Relaxed structures: C2/m HgCdO2(11-1) on Pnma Ca2GeO4(100)

3 cells of HgCdO2(11-1) on 2 of Ca2GeO4(100), with [112] along [010]; the film is strained by +4.0% and −1.4% in the plane and −2.0% along its normal. The learned potential PET-MAD placed the film on the substrate, for up to three pairs of terminations. DFT then relaxed up to 6 Å on each side of the interface, with the rest of the substrate held and the rest of the film rigid, and the same atoms of each slab alone.

The interface (32 Ca, 24 Cd, 16 Ge, 24 Hg and 112 O atoms), relaxed in r2SCAN+rVV10:
208
Lattice="0 6.7692 0 -10.4742 0 0 0 0 57.6" pbc="T T F"
Ca -7.684 1.692 7.186
Ca -2.446 1.692 7.186
O -6.757 3.599 7.567
O -1.519 3.599 7.567
O -6.757 6.556 7.571
O -1.52 6.556 7.571
Ge -7.42 5.076 8.276
Ge -2.183 5.076 8.276
O -9.137 5.077 8.474
O -3.9 5.077 8.474
O -8.989 1.69 8.879
O -3.752 1.69 8.879
Ca -10.427 3.426 9.379
Ca -5.19 3.426 9.379
Ca -10.427 6.723 9.383
Ca -5.19 6.723 9.383
O -6.658 5.074 9.904
O -1.421 5.074 9.904
O -6.468 1.692 10.391
O -1.231 1.692 10.391
Ge -8.203 1.691 10.509
Ge -2.966 1.691 10.509
O -8.97 0.299 11.26
O -3.733 0.299 11.26
O -8.972 3.083 11.258
O -3.735 3.083 11.258
Ca -7.875 5.076 11.843
Ca -2.638 5.076 11.843
Ca -5.279 1.692 12.524
Ca -0.042 1.692 12.524
O -6.369 3.677 13.165
O -1.132 3.677 13.165
O -6.369 6.477 13.165
O -1.132 6.477 13.165
Ge -5.597 5.077 13.935
Ge -0.36 5.077 13.935
O -9.088 5.077 13.974
O -3.851 5.077 13.974
O -9.364 1.692 14.501
O -4.126 1.692 14.501
Ca -7.856 0 15.029
Ca -2.619 0 15.029
Ca -7.856 3.385 15.029
Ca -2.619 3.385 15.029
O -6.348 5.077 15.557
O -1.111 5.077 15.557
Ge -10.114 1.692 16.123
O -6.623 1.692 16.084
Ge -4.877 1.692 16.123
O -1.386 1.692 16.084
O -9.342 0.292 16.893
O -4.105 0.292 16.893
O -9.342 3.092 16.893
O -4.105 3.092 16.893
Ca -10.432 5.077 17.534
Ca -5.195 5.077 17.534
Ca -7.814 1.692 18.201
Ca -2.577 1.692 18.201
O -6.724 3.677 18.842
O -1.487 3.677 18.842
O -6.724 6.477 18.842
O -1.487 6.477 18.842
Ge -7.495 5.077 19.612
Ge -2.258 5.077 19.612
O -9.242 5.077 19.651
O -4.005 5.077 19.651
O -8.966 1.692 20.178
O -3.729 1.692 20.178
Ca -5.237 0 20.706
Ca 0 0 20.706
Ca -5.237 3.385 20.706
Ca 0 3.385 20.706
O -6.745 5.077 21.234
O -1.508 5.077 21.234
Ge -8.216 1.692 21.8
O -6.469 1.692 21.761
Ge -2.979 1.692 21.8
O -1.232 1.692 21.761
O -8.987 0.292 22.57
O -3.75 0.292 22.57
O -8.987 3.092 22.57
O -3.75 3.092 22.57
Ca -7.898 5.077 23.212
Ca -2.66 5.077 23.212
Ca -5.264 1.684 23.893
Ca -0.004 1.686 23.884
O -1.111 3.677 24.427
O -6.349 3.676 24.487
O -6.382 6.487 24.494
O -1.102 6.467 24.453
Ge -5.616 5.09 25.233
Ge -0.337 5.061 25.202
O -9.076 5.062 25.36
O -3.88 5.097 25.411
O -4.077 1.649 25.883
O -9.268 1.682 25.851
Ca -2.579 3.341 26.305
Ca -7.838 0.023 26.449
Ca -2.52 0.044 26.362
Ca -7.793 3.325 26.411
O -1.153 5.052 26.789
O -6.399 5.076 26.854
O -1.317 1.742 27.233
O -6.498 1.655 27.412
Ge -10.082 1.717 27.452
Ge -4.77 1.684 27.531
O -9.378 3.148 28.194
O -4.033 3.111 28.245
O -9.482 0.282 28.255
O -3.989 0.288 28.315
Ca -4.912 5.079 28.413
Ca -10.377 5.074 28.574
O -1.74 5.402 30.066
O -8.936 5.285 30.464
Cd -3.52 0.106 30.607
Hg -1.866 3.465 30.583
O -5.436 5.176 30.574
Hg -8.797 3.322 30.808
Cd -0.081 0.163 30.862
Hg -5.461 3.196 30.859
Cd -7.168 6.601 30.907
O -1.849 1.552 31.143
O -5.414 1.245 31.17
O -8.751 1.389 31.274
O -3.525 6.509 32.912
O -0.151 6.537 33.09
O -7.104 6.446 33.195
Hg -3.578 4.592 33.416
Cd -5.315 1.109 33.477
Cd -8.832 1.189 33.528
Cd -1.874 1.248 33.475
Hg -0.128 4.599 33.499
Hg -7.075 4.512 33.578
O -3.627 2.674 33.932
O -7.047 2.579 33.965
O -0.111 2.672 33.952
O -8.826 0.894 35.732
O -5.335 0.894 35.732
O -1.844 0.894 35.732
Cd -7.09 2.345 36.249
Cd -3.599 2.345 36.249
Cd -0.107 2.345 36.249
Hg -8.834 5.729 36.249
Hg -5.343 5.729 36.249
Hg -1.851 5.729 36.249
O -8.846 3.795 36.767
O -5.354 3.795 36.767
O -1.863 3.795 36.767
O -7.124 1.908 38.509
O -3.632 1.908 38.509
O -0.141 1.908 38.509
Cd -8.879 3.358 39.026
Cd -5.388 3.358 39.026
Cd -1.896 3.358 39.026
Hg -7.132 6.743 39.026
Hg -3.64 6.743 39.026
Hg -0.149 6.743 39.026
O -7.143 4.808 39.544
O -3.652 4.808 39.544
O -0.16 4.808 39.544
O -8.913 2.922 41.286
O -5.421 2.922 41.286
O -1.93 2.922 41.286
Hg -8.921 0.988 41.803
Hg -5.429 0.988 41.803
Hg -1.938 0.988 41.803
Cd -7.176 4.372 41.803
Cd -3.685 4.372 41.803
Cd -0.194 4.372 41.803
O -8.932 5.822 42.321
O -5.441 5.822 42.321
O -1.949 5.822 42.321
O -7.21 3.936 44.063
O -3.719 3.936 44.063
O -0.227 3.936 44.063
Hg -7.218 2.002 44.579
Hg -3.727 2.002 44.579
Hg -0.235 2.002 44.579
Cd -8.965 5.386 44.58
Cd -5.474 5.386 44.58
Cd -1.982 5.386 44.58
O -7.23 0.067 45.098
O -3.738 0.067 45.098
O -0.247 0.067 45.098
O -8.969 5.125 46.892
O -5.477 5.125 46.892
O -1.986 5.125 46.892
Hg -8.967 3.195 47.285
Hg -5.476 3.195 47.285
Hg -1.985 3.195 47.285
Cd -7.223 6.569 47.366
Cd -3.732 6.569 47.366
Cd -0.24 6.569 47.366
O -8.968 1.261 47.677
O -5.477 1.261 47.677
O -1.985 1.261 47.677
O -7.224 6.415 49.731
O -3.733 6.415 49.731
O -0.241 6.415 49.731
Cd -8.97 1.15 49.955
Cd -5.478 1.15 49.955
Cd -1.987 1.15 49.955
Hg -7.222 4.451 50.085
Hg -3.73 4.451 50.085
Hg -0.239 4.451 50.085
O -7.223 2.493 50.348
O -3.731 2.493 50.348
O -0.24 2.493 50.348

The strained slab of C2/m HgCdO2(11-1) alone (24 Cd, 24 Hg and 48 O atoms), relaxed in r2SCAN+rVV10:
96
Lattice="0 6.7692 0 -10.4742 0 0 0 0 33.6" pbc="T T F"
O -8.848 5.26 6.887
O -5.356 5.26 6.887
O -1.865 5.26 6.887
Hg -8.847 3.302 7.149
Hg -5.355 3.302 7.149
Hg -1.864 3.302 7.149
Cd -7.102 6.61 7.264
Cd -3.61 6.61 7.264
Cd -0.119 6.61 7.264
O -8.848 1.334 7.483
O -5.356 1.334 7.483
O -1.865 1.334 7.483
O -7.102 6.512 9.541
O -3.611 6.512 9.541
O -0.119 6.512 9.541
Cd -8.848 1.196 9.858
Cd -5.357 1.196 9.858
Cd -1.865 1.196 9.858
Hg -7.102 4.573 9.927
Hg -3.61 4.573 9.927
Hg -0.119 4.573 9.927
O -7.103 2.636 10.31
O -3.611 2.636 10.31
O -0.12 2.636 10.31
O -8.843 0.924 12.113
O -5.352 0.924 12.113
O -1.861 0.924 12.113
Cd -7.107 2.374 12.63
Cd -3.616 2.374 12.63
Cd -0.124 2.374 12.63
Hg -8.851 5.759 12.629
Hg -5.36 5.759 12.629
Hg -1.868 5.759 12.629
O -8.863 3.824 13.148
O -5.371 3.824 13.148
O -1.88 3.824 13.148
O -7.141 1.938 14.889
O -3.649 1.938 14.889
O -0.158 1.938 14.889
Hg -7.149 0.003 15.406
Hg -3.657 0.003 15.406
Hg -0.166 0.003 15.406
Cd -8.896 3.388 15.407
Cd -5.404 3.388 15.407
Cd -1.913 3.388 15.407
O -7.16 4.838 15.925
O -3.669 4.838 15.925
O -0.177 4.838 15.925
O -8.93 2.951 17.666
O -5.438 2.951 17.666
O -1.947 2.951 17.666
Hg -8.938 1.017 18.183
Hg -5.446 1.017 18.183
Hg -1.955 1.017 18.183
Cd -7.193 4.402 18.184
Cd -3.702 4.402 18.184
Cd -0.21 4.402 18.184
O -8.949 5.852 18.701
O -5.458 5.852 18.701
O -1.966 5.852 18.701
O -7.227 3.965 20.443
O -3.736 3.965 20.443
O -0.244 3.965 20.443
Hg -7.235 2.031 20.96
Hg -3.744 2.031 20.96
Hg -0.252 2.031 20.96
Cd -8.982 5.415 20.961
Cd -5.491 5.415 20.961
Cd -1.999 5.415 20.961
O -7.247 0.096 21.478
O -3.755 0.096 21.478
O -0.264 0.096 21.478
O -8.986 5.154 23.273
O -5.494 5.154 23.273
O -2.003 5.154 23.273
Hg -8.984 3.224 23.666
Hg -5.493 3.224 23.666
Hg -2.002 3.224 23.666
Cd -7.24 6.599 23.747
Cd -3.749 6.599 23.747
Cd -0.257 6.599 23.747
O -8.985 1.291 24.058
O -5.494 1.291 24.058
O -2.002 1.291 24.058
O -7.241 6.444 26.112
O -3.75 6.444 26.112
O -0.258 6.444 26.112
Cd -8.987 1.18 26.335
Cd -5.495 1.18 26.335
Cd -2.004 1.18 26.335
Hg -7.239 4.481 26.466
Hg -3.747 4.481 26.466
Hg -0.256 4.481 26.466
O -7.239 2.523 26.729
O -3.748 2.523 26.729
O -0.257 2.523 26.729
